Relaxed point defects in InPHgSe (Pmn21)

Each is one defect in a periodic cell, named by the atoms that it adds and removes. Nearby atoms may have rearranged, and its site needn't be the most stable one. Unless it was free, the lattice is the bulk crystal's, which may come from another functional.

One Se vacancy (Hg12In12P12Se11, charge +2), relaxed in r2SCAN:
47
Lattice="0 8.578 -6.0466 0 8.578 6.0466 12.6583 0 0" pbc="T T T"
P 2.118 9.51 -4.765
P 10.552 9.512 -4.76
P 6.334 9.558 -4.719
Hg 2.601 11.467 -3.419
Hg 10.071 11.471 -3.414
In 6.326 7.535 -3.158
In 2.159 7.529 -3.128
In 10.497 7.534 -3.122
Hg 6.339 11.449 -3.137
P 0 7.577 -1.753
P 4.237 7.59 -1.699
P 8.413 7.592 -1.699
Se 0.005 3.316 -1.538
Se 4.227 3.273 -1.508
Se 8.446 3.269 -1.506
Se 4.229 11.882 -1.447
Se 8.44 11.884 -1.444
In 4.254 1.032 -0.146
In 8.417 1.029 -0.142
In 0.003 1.131 -0.135
Hg 4.223 5.689 -0.133
Hg 8.404 5.686 -0.139
Hg 12.65 5.672 -0.147
In 4.243 9.591 -0.142
In 8.418 9.591 -0.142
Hg 4.237 14.352 -0.087
Hg 8.397 14.361 -0.086
In 0.005 9.186 0.146
Hg 12.639 14.607 0.069
P 2.158 9.55 1.345
P 6.332 9.552 1.31
P 10.507 9.552 1.34
Se 2.092 5.328 1.535
Se 6.321 5.284 1.516
Se 10.55 5.329 1.524
Se 2.103 13.878 1.505
Se 6.325 13.865 1.533
Se 10.538 13.882 1.514
In 6.334 7.528 2.862
Hg 2.129 11.449 2.917
Hg 6.341 11.424 2.904
Hg 10.548 11.442 2.919
In 2.159 7.535 2.963
In 10.512 7.535 2.955
P 4.266 7.608 4.34
P 8.404 7.611 4.337
P 0.003 7.681 4.326

One Se vacancy (Hg12In12P12Se11, charge -2), loosely relaxed in r2SCAN:
47
Lattice="0 8.578 -6.0466 0 8.578 6.0466 12.6583 0 0" pbc="T T T"
P 6.342 9.551 -4.759
P 2.079 9.584 -4.674
P 10.616 9.845 -4.509
In 2.056 7.445 -3.256
In 6.305 7.544 -3.156
In 10.567 7.656 -3.207
Hg 6.299 11.483 -3.192
Hg 1.51 10.849 -2.447
Hg 11.415 12.179 -2.149
P 12.65 7.423 -1.722
P 4.166 7.546 -1.741
P 8.434 7.631 -1.749
Se 4.134 11.769 -1.579
Se 8.474 11.856 -1.624
Se 0.017 3.22 -1.535
Se 8.479 3.238 -1.542
Se 4.22 3.257 -1.524
In 0.182 9.595 -0.354
Hg 12.358 14.217 -0.359
Hg 8.401 14.239 -0.311
Hg 8.502 5.708 -0.196
In 4.248 9.584 -0.151
In 8.467 9.68 -0.195
Hg 4.169 14.175 -0.226
In 4.177 1.035 -0.086
Hg 4.078 5.712 -0.065
In 12.601 1.024 -0.037
In 8.586 1.067 0.001
Hg 12.654 5.606 -0.042
P 10.675 9.625 1.12
P 2.153 9.483 1.304
P 6.372 9.555 1.28
Se 1.968 13.812 1.338
Se 6.331 5.368 1.493
Se 6.315 13.908 1.457
Se 10.439 13.939 1.517
Se 2.075 5.173 1.638
Se 10.492 5.299 1.56
In 10.582 7.622 2.771
Hg 2.115 11.435 2.828
Hg 10.602 11.432 2.815
Hg 6.334 11.477 2.849
In 2.113 7.479 2.888
In 6.359 7.583 2.925
P 4.22 7.607 4.342
P 8.508 7.708 4.318
P 12.642 7.683 4.291

One Se vacancy (Hg12In12P12Se11, charge -1, atomic moments summing to 0.6 μB), relaxed in r2SCAN:
47
Lattice="0 8.578 -6.0466 0 8.578 6.0466 12.6583 0 0" pbc="T T T"
P 6.344 9.525 -4.738
P 2.061 9.572 -4.662
P 10.6 9.799 -4.526
In 2.084 7.455 -3.22
In 10.545 7.628 -3.209
Hg 6.318 11.492 -3.221
In 6.318 7.511 -3.141
Hg 1.541 11.099 -2.619
Hg 11.388 11.962 -2.284
P 4.182 7.531 -1.717
P 12.65 7.489 -1.739
P 8.444 7.587 -1.719
Se 4.122 11.77 -1.586
Se 8.544 11.833 -1.629
Se 0.019 3.244 -1.514
Se 4.218 3.244 -1.526
Se 8.484 3.221 -1.534
In 0.138 9.66 -0.388
Hg 4.153 14.193 -0.253
Hg 8.363 14.217 -0.32
Hg 8.484 5.659 -0.16
In 4.248 9.584 -0.156
In 8.469 9.653 -0.185
Hg 12.386 14.401 -0.186
In 4.18 1.046 -0.059
Hg 4.105 5.66 -0.082
In 8.569 1.047 -0.004
In 12.588 1.035 -0.044
Hg 0.005 5.691 -0.037
P 10.666 9.607 1.137
P 2.122 9.524 1.256
P 6.366 9.561 1.275
Se 1.998 13.828 1.376
Se 6.297 13.894 1.442
Se 6.326 5.362 1.517
Se 10.437 13.898 1.508
Se 2.061 5.17 1.646
Se 10.546 5.261 1.593
In 10.569 7.599 2.778
Hg 2.095 11.42 2.849
Hg 10.621 11.392 2.85
In 2.116 7.503 2.857
In 6.351 7.599 2.93
Hg 6.348 11.472 2.855
P 4.206 7.635 4.339
P 8.499 7.689 4.322
P 12.648 7.684 4.274

One P vacancy (Hg12In12P11Se12, charge +3), relaxed in r2SCAN:
47
Lattice="0 8.578 -6.0466 0 8.578 6.0466 12.6583 0 0" pbc="T T T"
P 2.158 9.54 -4.709
P 6.328 9.513 -4.747
P 10.498 9.539 -4.713
Hg 6.328 11.441 -3.247
In 2.115 7.535 -3.111
In 6.331 7.543 -3.129
In 10.539 7.534 -3.114
Hg 2.239 11.42 -3.093
Hg 10.396 11.403 -3.085
P 4.222 7.641 -1.706
P 8.435 7.637 -1.701
P 12.655 7.607 -1.733
Se 0.009 3.299 -1.595
Se 12.651 11.834 -1.578
Se 4.29 3.31 -1.486
Se 8.389 3.316 -1.488
Se 4.286 11.871 -1.511
Se 8.361 11.876 -1.503
Hg 4.279 5.731 -0.164
Hg 8.392 5.73 -0.152
Hg 12.645 5.73 -0.169
In 0 9.6 -0.178
Hg 4.328 14.262 -0.208
Hg 8.326 14.275 -0.212
In 4.243 1.101 -0.128
In 8.41 1.105 -0.131
In 4.247 9.648 -0.141
In 8.402 9.647 -0.14
In -0.001 1.574 0.276
Hg 0.002 13.478 0.504
P 6.325 9.549 1.316
P 2.094 9.618 1.285
P 10.559 9.623 1.279
Se 2.089 5.251 1.478
Se 6.329 5.325 1.533
Se 10.572 5.252 1.498
Se 6.33 13.897 1.524
Se 2.29 13.877 1.567
Se 10.366 13.88 1.56
In 2.555 7.509 2.538
In 10.095 7.522 2.535
Hg 6.346 11.456 2.838
In 6.321 7.563 2.908
Hg 2.271 11.411 2.959
Hg 10.422 11.417 2.959
P 4.228 7.641 4.372
P 8.417 7.65 4.364

One P vacancy (Hg12In12P11Se12, charge -3), loosely relaxed in r2SCAN:
47
Lattice="0 8.578 -6.0466 0 8.578 6.0466 12.6583 0 0" pbc="T T T"
P 1.982 9.516 -4.861
P 10.688 9.494 -4.869
P 6.335 9.604 -4.638
Hg 2.01 11.449 -3.318
Hg 10.712 11.439 -3.33
In 10.586 7.545 -3.198
In 2.069 7.564 -3.202
In 6.327 7.557 -3.087
Hg 6.352 11.491 -3.011
P -0.001 7.589 -1.68
P 4.172 7.595 -1.701
P 8.481 7.587 -1.699
Se 4.17 3.23 -1.504
Se 8.468 3.227 -1.492
Se 12.651 3.36 -1.497
Se 0.022 11.724 -1.463
Se 4.138 11.804 -1.489
Se 8.56 11.793 -1.486
Hg 12.623 14.564 -1.144
Hg 4.096 5.66 -0.122
Hg 8.524 5.664 -0.108
In 4.145 9.582 -0.06
In 8.523 9.573 -0.057
Hg 8.463 14.24 -0.066
Hg 4.185 14.264 -0.077
In 4.219 1.013 -0.042
In 8.449 1.007 -0.04
Hg 0.014 5.71 -0.046
In 12.657 9.535 -0.026
P 6.334 9.533 1.303
Se 10.696 13.943 1.394
Se 1.944 13.975 1.367
Se 6.317 5.308 1.5
P 10.573 9.443 1.476
P 2.092 9.468 1.463
Se 10.551 5.443 1.648
Se 6.314 13.876 1.597
Se 2.109 5.463 1.676
Hg 2 11.609 2.729
Hg 10.619 11.58 2.755
In 6.328 7.528 2.905
Hg 6.319 11.397 2.953
In 10.725 7.617 3.45
In 1.91 7.662 3.454
P 4.302 7.607 4.406
P 8.343 7.595 4.421
In 0.014 9.334 5.29

One P vacancy (Hg12In12P11Se12, charge +1), loosely relaxed in r2SCAN:
47
Lattice="0 8.578 -6.0466 0 8.578 6.0466 12.6583 0 0" pbc="T T T"
P 2.166 9.53 -4.669
P 6.329 9.53 -4.729
P 10.495 9.538 -4.67
In 2.089 7.433 -3.153
In 10.568 7.438 -3.157
In 6.328 7.513 -3.128
Hg 6.305 11.384 -3.109
Hg 2.033 11.361 -2.981
Hg 10.592 11.356 -2.97
P 4.197 7.555 -1.707
P 8.459 7.554 -1.708
P 12.655 7.609 -1.707
Se 8.463 3.27 -1.558
Se 12.656 3.305 -1.551
Se 4.204 3.263 -1.549
Se 4.212 11.766 -1.43
Se 8.41 11.79 -1.448
Se 12.644 11.908 -1.375
Hg 0.122 15.162 -1.081
In 4.229 1.065 -0.134
In 8.43 1.078 -0.132
Hg 8.419 5.649 -0.136
Hg 4.269 5.653 -0.136
Hg 0.029 5.754 -0.097
In 4.19 9.518 -0.064
In 8.437 9.541 -0.093
In 0.007 9.6 -0.121
Hg 4.163 14.195 -0.011
Hg 8.528 14.206 -0.019
In 0.003 1.482 0.246
P 6.324 9.466 1.35
Se 1.881 13.94 1.331
Se 10.829 13.974 1.288
P 2.058 9.503 1.405
P 10.581 9.556 1.364
Se 2.113 5.237 1.547
Se 6.346 13.86 1.53
Se 10.572 5.247 1.552
Se 6.338 5.251 1.559
Hg 2.128 11.59 2.749
Hg 10.528 11.634 2.73
In 10.297 7.483 2.79
In 2.223 7.442 2.907
In 6.307 7.477 2.95
Hg 6.327 11.414 2.863
P 4.226 7.544 4.449
P 8.406 7.557 4.441

One P vacancy (Hg12In12P11Se12, charge -1), relaxed in r2SCAN:
47
Lattice="0 8.578 -6.0466 0 8.578 6.0466 12.6583 0 0" pbc="T T T"
P 1.857 9.356 -4.951
P 6.217 9.575 -4.662
P 10.462 9.641 -4.666
Hg 1.776 11.225 -3.317
In 2.049 7.459 -3.199
In 10.54 7.574 -3.153
Hg 10.599 11.645 -3.217
In 6.32 7.539 -3.101
Hg 6.227 11.43 -3.008
P 4.162 7.587 -1.713
P 8.452 7.582 -1.662
P 12.638 7.597 -1.688
Se 4.221 3.167 -1.526
Se 8.53 3.31 -1.485
Se 12.605 3.291 -1.463
Se 3.996 11.704 -1.506
Se 8.42 11.846 -1.483
Se 12.656 11.847 -1.432
Hg 0.715 14.709 -0.993
In 12.279 0.821 -0.457
Hg 4.276 5.61 -0.231
In 4.123 0.951 -0.098
In 8.451 9.609 -0.09
In 12.633 9.579 -0.074
Hg 4.238 14.121 -0.088
Hg 8.513 14.297 -0.092
In 8.337 1.104 -0.03
Hg 8.504 5.696 -0.029
Hg 12.607 5.747 -0.035
In 4.138 9.533 -0.023
P 6.318 9.54 1.333
Se 10.827 14.116 1.273
Se 2.16 5.155 1.428
P 10.543 9.644 1.393
Se 6.332 5.279 1.547
P 2.028 9.377 1.482
Se 2.039 13.817 1.465
Se 6.385 13.874 1.56
Se 10.617 5.656 1.816
Hg 10.686 11.787 2.647
In 6.401 7.527 2.911
Hg 2.028 11.417 2.911
Hg 6.434 11.429 2.943
In 2.227 7.255 2.985
In 10.758 7.977 3.374
P 4.336 7.495 4.4
P 8.425 7.684 4.432

One P vacancy (Hg12In12P11Se12, charge -2, atomic moments summing to 0.6 μB), relaxed in r2SCAN:
47
Lattice="0 8.578 -6.0466 0 8.578 6.0466 12.6583 0 0" pbc="T T T"
P 10.756 9.424 -4.906
P 2.116 9.605 -4.731
P 6.399 9.588 -4.66
Hg 10.782 11.309 -3.285
In 10.598 7.493 -3.202
In 2.097 7.572 -3.175
Hg 2.03 11.555 -3.217
In 6.328 7.549 -3.097
Hg 6.391 11.451 -3.015
P 0.009 7.602 -1.688
P 4.189 7.583 -1.676
P 8.485 7.587 -1.713
Se 8.454 3.196 -1.515
Se 0.031 3.342 -1.491
Se 4.15 3.272 -1.507
Se 8.602 11.744 -1.487
Se 4.203 11.823 -1.469
Se 0.009 11.812 -1.425
Hg 12.311 14.714 -1.12
In 0.252 0.823 -0.551
Hg 8.412 5.637 -0.181
In 8.51 0.984 -0.069
Hg 0.05 5.723 -0.064
Hg 4.108 5.668 -0.067
In 0.018 9.563 -0.058
In 4.171 9.586 -0.065
Hg 8.463 14.175 -0.067
Hg 4.164 14.278 -0.071
In 4.275 1.067 -0.038
In 8.519 9.543 -0.035
P 6.336 9.523 1.321
Se 1.861 14.063 1.296
P 2.096 9.553 1.438
Se 10.681 13.879 1.417
Se 6.31 5.292 1.53
Se 10.508 5.256 1.494
P 10.61 9.411 1.48
Se 6.295 13.876 1.577
Se 2.063 5.556 1.751
Hg 1.994 11.709 2.677
Hg 10.629 11.51 2.828
In 6.278 7.524 2.924
Hg 6.281 11.41 2.94
In 10.518 7.361 3.126
In 1.879 7.808 3.422
P 8.331 7.541 4.421
P 4.245 7.641 4.429

One Hg vacancy (Hg11In12P12Se12, charge -2), relaxed in r2SCAN:
47
Lattice="0 8.578 -6.0466 0 8.578 6.0466 12.6583 0 0" pbc="T T T"
P 2.083 9.542 -4.725
P 10.573 9.546 -4.721
P 6.329 9.556 -4.721
In 2.088 7.489 -3.168
In 10.563 7.493 -3.165
In 6.327 7.532 -3.138
Hg 1.944 11.41 -3.116
Hg 10.733 11.416 -3.115
Hg 6.331 11.45 -3.12
P 4.204 7.6 -1.711
P 8.446 7.6 -1.708
P 12.656 7.611 -1.686
Se 0.001 3.206 -1.503
Se 4.214 3.254 -1.512
Se 8.447 3.255 -1.519
Se 4.189 11.82 -1.507
Se 8.475 11.823 -1.513
Se 0.007 11.963 -1.385
In 12.656 0.89 -0.206
Hg 12.652 5.654 -0.156
In 4.2 1.027 -0.105
In 8.458 1.031 -0.105
Hg 4.176 5.693 -0.131
Hg 8.463 5.689 -0.131
In 4.191 9.601 -0.1
In 8.465 9.605 -0.103
In -0.001 9.655 -0.136
Hg 4.064 14.284 -0.085
Hg 8.574 14.278 -0.081
P 6.329 9.535 1.317
P 2.092 9.559 1.347
P 10.563 9.56 1.345
Se 1.918 13.931 1.418
Se 10.735 13.941 1.413
Se 2.103 5.325 1.541
Se 6.323 5.325 1.527
Se 10.544 5.329 1.541
Se 6.323 13.911 1.473
Hg 2.105 11.613 2.769
Hg 10.561 11.622 2.759
In 6.329 7.546 2.95
Hg 6.329 11.479 2.86
In 1.981 7.573 2.982
In 10.667 7.576 2.981
P 4.19 7.603 4.345
P 8.462 7.603 4.35
P 12.652 7.325 4.511

One In vacancy (Hg12In11P12Se12, charge -3), relaxed in r2SCAN:
47
Lattice="0 8.578 -6.0466 0 8.578 6.0466 12.6583 0 0" pbc="T T T"
P 1.84 9.521 -4.907
P 10.824 9.526 -4.914
P 6.33 9.545 -4.742
In 2.095 7.657 -3.215
In 10.568 7.661 -3.224
Hg 2.122 11.304 -3.242
Hg 10.565 11.313 -3.248
Hg 6.34 11.451 -3.16
In 6.328 7.567 -3.114
P 0 7.634 -1.707
P 4.197 7.614 -1.698
P 8.462 7.619 -1.706
Se 4.201 3.233 -1.484
Se 8.46 3.237 -1.48
Se 0.007 11.846 -1.495
Se 4.206 11.841 -1.504
Se 8.468 11.843 -1.508
Se 12.656 3.073 -1.318
Hg 12.651 5.538 -0.407
Hg 12.646 14.38 -0.275
Hg 4.12 5.68 -0.132
Hg 8.519 5.693 -0.134
In 0.002 9.623 -0.101
In 4.203 9.616 -0.095
In 8.459 9.618 -0.1
Hg 4.153 14.312 -0.117
Hg 8.502 14.311 -0.118
In 4.098 1.013 -0.007
In 8.562 1.011 -0.006
P 6.332 9.559 1.332
P 10.551 9.562 1.35
P 2.109 9.566 1.353
Se 2.048 5.328 1.526
Se 6.326 5.343 1.502
Se 10.6 5.328 1.521
Se 2.075 13.902 1.545
Se 6.328 13.908 1.526
Se 10.579 13.899 1.547
In 6.33 7.546 2.948
In 1.979 7.54 2.968
In 10.681 7.538 2.969
Hg 6.334 11.447 2.951
Hg 1.925 11.47 2.958
Hg 10.724 11.455 2.963
P 4.19 7.632 4.337
P 8.467 7.634 4.339
P 0 7.909 4.514

One In vacancy (Hg12In11P12Se12, charge -2, atomic moments summing to 0.6 μB), loosely relaxed in r2SCAN:
47
Lattice="0 8.578 -6.0466 0 8.578 6.0466 12.6583 0 0" pbc="T T T"
P 1.984 9.507 -4.879
P 10.75 9.502 -4.915
P 6.325 9.549 -4.716
Hg 10.542 11.327 -3.286
Hg 2.055 11.391 -3.282
In 2.056 7.588 -3.205
In 10.547 7.635 -3.217
Hg 6.346 11.476 -3.163
In 6.322 7.555 -3.107
P 4.177 7.625 -1.712
P 8.455 7.612 -1.693
P 12.635 7.644 -1.704
Se 4.165 11.824 -1.553
Se 4.218 3.259 -1.5
Se 8.456 3.253 -1.475
Se 8.473 11.836 -1.517
Se 12.64 11.834 -1.51
Se 0.012 3.062 -1.272
Hg 12.636 5.537 -0.429
Hg 0.002 14.328 -0.27
In 4.181 1.024 -0.093
Hg 4.125 5.697 -0.131
Hg 8.54 5.698 -0.11
In 0.006 9.622 -0.084
In 4.197 9.623 -0.102
In 8.464 9.617 -0.096
Hg 4.162 14.281 -0.128
Hg 8.503 14.289 -0.114
In 8.512 1.02 -0.036
P 6.332 9.564 1.325
P 2.112 9.58 1.36
P 10.56 9.58 1.368
Se 6.326 5.345 1.489
Se 2.033 5.367 1.521
Se 2.081 13.867 1.537
Se 6.327 13.905 1.52
Se 10.624 5.363 1.552
Se 10.586 13.882 1.553
In 6.34 7.546 2.927
Hg 6.344 11.458 2.93
In 2.01 7.57 2.982
In 10.66 7.579 3.003
Hg 1.93 11.459 2.991
Hg 10.718 11.465 2.991
P 4.215 7.606 4.333
P 8.455 7.622 4.352
P 0.027 7.872 4.554

One interstitial Se atom (Hg12In12P12Se13, charge -2), relaxed in r2SCAN:
49
Lattice="0 8.578 -6.0466 0 8.578 6.0466 12.6583 0 0" pbc="T T T"
P 6.271 9.746 -4.765
P 10.605 9.755 -4.753
P 2.115 9.717 -4.599
In 6.257 7.671 -3.336
In 10.605 7.682 -3.324
Hg 2.153 11.805 -3.189
In 2.108 7.606 -3.122
Hg 6.575 11.53 -3.075
Hg 10.372 11.564 -3.075
P 8.427 7.756 -2.065
Se 8.443 3.049 -1.76
P 12.61 7.653 -1.751
P 4.26 7.653 -1.749
Se 0.057 3.367 -1.501
Se 4.15 3.38 -1.49
Se 0.062 11.801 -1.403
Se 4.208 11.802 -1.389
Se 8.46 11.66 -1.261
Hg 8.426 5.481 -1.096
Hg 12.363 5.822 -0.15
Hg 8.421 14.179 -0.226
Hg 0.044 14.286 -0.21
Hg 4.153 14.293 -0.202
In 0.087 1.15 -0.086
In 4.133 1.147 -0.102
Hg 4.502 5.842 -0.127
In 0.036 9.597 -0.078
In 4.179 9.593 -0.069
In 8.442 1.062 -0.011
In 8.431 9.092 0.124
Se 2.107 5.491 1.327
Se 8.433 6.548 1.289
P 2.103 9.475 1.379
P 6.25 9.509 1.383
P 10.62 9.521 1.368
Se 6.29 13.934 1.484
Se 2.101 13.952 1.547
Se 10.571 13.953 1.48
Se 5.339 5.16 2.209
Se 11.556 5.213 2.214
Hg 2.112 11.472 2.808
Hg 6.082 11.505 2.783
Hg 10.785 11.527 2.753
In 6.384 7.451 2.922
In 10.474 7.485 2.93
In 2.096 7.496 3.005
P 4.22 7.715 4.409
P 12.641 7.725 4.421
P 8.428 7.66 4.49

One interstitial P atom (Hg12In12P13Se12, charge +1), loosely relaxed in r2SCAN:
49
Lattice="0 8.578 -6.0466 0 8.578 6.0466 12.6583 0 0" pbc="T T T"
P 6.306 9.625 -4.762
P 2.04 9.617 -4.718
P 10.486 9.425 -4.643
In 1.985 7.591 -3.189
In 6.167 7.643 -3.156
Hg 6.43 11.409 -3.094
Hg 2.101 11.455 -3.086
In 10.391 7.437 -2.995
Hg 10.701 11.206 -2.989
P 4.079 7.814 -1.757
Se 8.463 3.053 -1.676
P 12.587 7.601 -1.688
P 8.199 7.787 -1.601
Se 8.505 12.019 -1.571
Se 4.273 11.966 -1.546
Se 12.606 3.29 -1.427
Se 4.103 3.379 -1.429
Se 0.059 11.827 -1.368
Hg 4.086 5.895 -0.274
In 8.44 0.965 -0.114
In 12.584 1.025 -0.074
In 4.152 1.124 -0.078
Hg 0.261 5.77 -0.106
In 0.048 9.572 -0.072
In 4.21 9.762 -0.1
In 8.405 9.879 -0.091
Hg 4.157 14.355 -0.097
Hg 12.607 14.377 -0.116
Hg 9.427 4.681 0.025
Hg 8.428 14.363 -0.048
P 8.223 6.796 0.405
Se 6.378 5.643 1.251
P 10.548 9.508 1.255
P 6.306 9.703 1.346
P 2.132 9.577 1.362
Se 2.053 13.911 1.529
Se 2.289 5.347 1.593
Se 10.513 13.861 1.565
Se 6.285 13.986 1.552
Se 11.192 5.14 1.905
In 10.457 7.5 2.838
Hg 10.714 11.366 2.817
In 6.246 7.699 2.943
Hg 2.004 11.465 2.931
Hg 6.029 11.596 2.882
In 2.077 7.588 2.966
P 8.389 7.58 4.326
P 12.578 7.664 4.331
P 4.168 7.694 4.403

One interstitial P atom (Hg12In12P13Se12, charge +3), loosely relaxed in r2SCAN:
49
Lattice="0 8.578 -6.0466 0 8.578 6.0466 12.6583 0 0" pbc="T T T"
P 2.11 9.527 -4.757
P 6.273 9.529 -4.74
P 10.604 9.517 -4.744
In 2.101 7.54 -3.16
In 6.29 7.481 -3.199
In 10.582 7.476 -3.193
Hg 2.116 11.291 -3.078
Hg 5.723 11.125 -3.024
Hg 11.165 11.119 -3.038
P 8.434 7.739 -1.86
P 4.223 7.626 -1.717
P 12.644 7.619 -1.708
Se 12.654 3.245 -1.55
Se 8.446 3.324 -1.574
Se 8.433 12.075 -1.61
Se 4.241 3.265 -1.537
Se 0.146 11.88 -1.308
Se 4.071 11.885 -1.304
Hg 8.421 5.763 -0.484
Hg 0.336 5.622 -0.358
Hg 3.854 5.651 -0.346
In 0.029 1.026 -0.168
In 4.19 1.04 -0.166
In 8.442 9.627 -0.194
Hg 8.427 14.488 -0.084
In 8.438 1.286 0.032
In 0.033 9.559 -0.047
In 4.191 9.559 -0.047
Hg 12.61 14.437 -0.039
Hg 4.246 14.456 -0.04
P 10.518 9.546 1.265
P 6.364 9.554 1.264
P 2.112 9.496 1.373
Se 6.348 13.847 1.493
Se 10.517 13.843 1.494
Se 2.107 13.897 1.504
Se 2.1 5.212 1.576
Se 6.601 5.256 1.683
Se 10.282 5.257 1.682
P 8.443 3.947 2.155
In 2.111 7.495 2.92
Hg 6.319 11.418 2.858
Hg 10.571 11.418 2.85
Hg 2.134 11.46 2.85
In 6.427 7.643 2.979
In 10.459 7.637 2.98
P 4.241 7.62 4.297
P 12.642 7.603 4.3
P 8.441 7.837 4.473

One interstitial P atom (Hg12In12P13Se12, charge -1), loosely relaxed in r2SCAN:
49
Lattice="0 8.578 -6.0466 0 8.578 6.0466 12.6583 0 0" pbc="T T T"
P 2.063 9.66 -4.758
P 10.456 9.633 -4.744
P 6.25 9.677 -4.662
In 2.123 7.611 -3.253
In 6.278 7.6 -3.171
In 10.463 7.587 -3.249
Hg 1.941 11.557 -3.167
Hg 10.061 11.381 -3.055
Hg 6.118 11.59 -3.091
P 12.63 7.825 -1.915
P 8.401 7.602 -1.753
P 4.183 7.65 -1.747
Se 4.179 3.308 -1.572
Se 8.369 3.33 -1.551
Se 12.588 3.286 -1.593
Se 12.466 11.819 -1.471
Se 4.049 11.854 -1.408
Se 8.173 11.81 -1.262
Hg 0.03 5.964 -0.437
Hg 4.501 5.736 -0.228
Hg 12.576 14.266 -0.193
In 4.186 1.136 -0.112
In 12.593 1.113 -0.123
In 8.32 1.173 -0.076
Hg 8.862 5.796 -0.142
In 8.344 9.51 -0.056
In 4.147 9.599 -0.096
In 12.586 9.637 -0.082
Hg 4.146 14.317 -0.116
Hg 8.38 14.373 -0.062
P 10.468 9.434 1.335
P 2.04 9.488 1.327
P 6.233 9.461 1.355
Se 6.451 5.347 1.537
Se 2.015 13.909 1.517
Se 6.235 13.916 1.547
Se 10.487 13.874 1.53
Se 2.559 5.342 1.578
Se 12.182 4.995 1.762
P 9.925 5.221 1.98
Hg 6.293 11.415 2.843
In 1.998 7.475 2.925
Hg 2.015 11.42 2.852
Hg 10.462 11.352 2.875
In 6.179 7.496 2.989
In 10.333 7.495 3.019
P 4.088 7.672 4.412
P 12.528 7.652 4.361
P 8.248 7.721 4.468

One interstitial P atom (Hg12In12P13Se12, charge -3), loosely relaxed in r2SCAN:
49
Lattice="0 8.578 -6.0466 0 8.578 6.0466 12.6583 0 0" pbc="T T T"
P 10.689 8.691 -5.41
P 2.169 9.531 -4.664
P 6.302 9.614 -4.711
In 2.1 7.497 -3.086
In 6.365 7.585 -3.123
Hg 2.014 11.464 -3.123
Hg 6.36 11.481 -3.095
In 10.677 7.943 -2.994
Hg 10.269 10.716 -2.65
Se 8.153 3.635 -1.852
P 4.245 7.633 -1.72
P 8.444 7.632 -1.668
Se 4.189 3.241 -1.545
P 0.084 7.516 -1.537
Se 4.161 11.857 -1.496
Se 12.55 3.172 -1.438
Se 0.022 11.859 -1.445
Se 8.174 12.09 -1.256
In 8.233 1.52 -0.274
In 0.225 0.839 -0.206
Hg 4.362 5.664 -0.235
In 8.463 9.717 -0.177
Hg 4.109 14.335 -0.204
Hg 12.557 14.292 -0.175
In 4.222 1.048 -0.101
In 0.05 9.628 -0.096
In 4.226 9.625 -0.135
Hg 12.514 5.612 0.041
Hg 8.581 5.809 -0.021
Hg 8.643 14.609 0.008
P 10.293 2.289 0.812
P 6.331 9.525 1.263
P 2.162 9.575 1.321
P 10.561 9.598 1.3
Se 2.231 5.212 1.417
Se 6.266 14.053 1.406
Se 6.34 5.328 1.545
Se 2.089 13.906 1.511
Se 10.622 13.948 1.645
Se 10.492 5.345 1.755
Hg 6.113 11.571 2.587
In 2.206 7.458 2.734
In 6.376 7.567 2.926
Hg 1.895 11.46 2.947
Hg 10.37 11.509 2.851
In 10.555 7.669 2.961
P 0.157 7.512 4.161
P 4.215 7.664 4.291
P 8.424 7.861 4.388

One interstitial P atom (Hg12In12P13Se12, charge +2, atomic moments summing to 0.6 μB), loosely relaxed in r2SCAN:
49
Lattice="0 8.578 -6.0466 0 8.578 6.0466 12.6583 0 0" pbc="T T T"
P 2.037 9.616 -4.731
P 6.3 9.608 -4.749
P 10.477 9.458 -4.64
In 1.996 7.602 -3.195
In 6.153 7.605 -3.167
Hg 2.103 11.419 -3.077
In 10.445 7.464 -3.005
Hg 10.725 11.24 -2.984
Hg 6.354 11.344 -3.041
P 4.082 7.806 -1.754
Se 8.4 3.11 -1.656
P 12.611 7.621 -1.676
P 8.204 7.722 -1.611
Se 8.477 11.973 -1.584
Se 4.241 11.962 -1.524
Se 12.593 3.312 -1.404
Se 4.069 3.36 -1.406
Se 0.06 11.857 -1.379
Hg 4.02 5.867 -0.304
In 8.419 0.968 -0.105
In 12.58 1.033 -0.072
In 4.156 1.091 -0.073
Hg 0.379 5.797 -0.113
In 0.037 9.601 -0.071
In 4.188 9.746 -0.095
In 8.402 9.872 -0.055
Hg 8.436 14.325 -0.082
Hg 4.134 14.36 -0.1
Hg 12.621 14.378 -0.101
Hg 9.594 4.412 0.103
P 8.282 6.756 0.319
Se 6.452 5.683 1.133
P 10.545 9.552 1.277
P 2.112 9.592 1.367
P 6.29 9.711 1.352
Se 2.055 13.913 1.54
Se 6.277 13.975 1.52
Se 2.305 5.336 1.625
Se 10.507 13.89 1.561
Se 11.161 5.226 1.889
Hg 10.724 11.431 2.818
Hg 5.882 11.623 2.822
In 10.48 7.592 2.898
In 6.263 7.711 2.938
Hg 1.978 11.481 2.934
In 2.086 7.608 2.962
P 8.387 7.584 4.332
P 12.601 7.661 4.344
P 4.183 7.679 4.382
